Relaxed point defects in SrFeGe2 (P21/m)

Each is one defect in a periodic cell, named by the atoms that it adds and removes. Nearby atoms may have rearranged, and its site needn't be the most stable one. Unless it was free, the lattice is the bulk crystal's, which may come from another functional.

One Fe vacancy (Fe11Ge24Sr12, net moment 2.1 μB), relaxed in r2SCAN:
47
Lattice="-1.9919 -4.0779 8.6433 -9.428 -4.0779 -0.2855 1.9919 -8.1558 -8.6433" pbc="T T T"
Ge -0.436 -9.175 -8.004
Sr -7.457 -11.243 -7.228
Fe -5.288 -9.154 -5.605
Fe -0.59 -9.136 -5.499
Ge -7.506 -13.234 -4.665
Ge -7.534 -9.21 -4.692
Ge -2.885 -9.217 -4.62
Ge -5.056 -11.253 -4.476
Ge -4.595 -7.134 -4.407
Ge 0.177 -7.171 -4.221
Fe -6.894 -7.17 -3.541
Fe -2.154 -11.217 -3.4
Fe -2.143 -7.188 -3.411
Sr -4.78 -13.208 -1.954
Sr -4.768 -9.247 -1.978
Sr -4.705 -5.113 -1.909
Sr 0.029 -9.192 -1.758
Sr 0.003 -5.108 -1.774
Ge -7.056 -7.177 -1.045
Ge -7.1 -11.21 -0.898
Ge -2.356 -11.228 -0.913
Ge -2.354 -7.162 -0.901
Ge -2.357 -3.055 -0.894
Ge -7.135 -5.15 0.497
Ge -7.126 -13.242 0.574
Ge -7.141 -9.178 0.572
Ge -2.413 -9.199 0.63
Ge -2.435 -5.109 0.642
Sr -9.507 -11.215 1.414
Sr -9.508 -7.143 1.404
Sr -4.759 -11.21 1.55
Sr -4.759 -7.161 1.552
Sr -4.793 -3.069 1.554
Fe -7.271 -5.176 2.976
Fe -2.521 -9.257 3.131
Fe -7.292 -9.156 3.054
Fe -2.604 -5.106 3.156
Ge -9.572 -9.181 3.912
Ge -4.89 -5.052 4.02
Ge -4.805 -9.187 4.067
Ge -1.914 -7.155 4.345
Ge -6.589 -7.145 4.268
Ge -1.887 -3.052 4.35
Fe -8.887 -7.132 5.123
Fe -4.188 -7.091 5.255
Sr -1.984 -5.11 6.863
Ge -9.057 -7.144 7.636
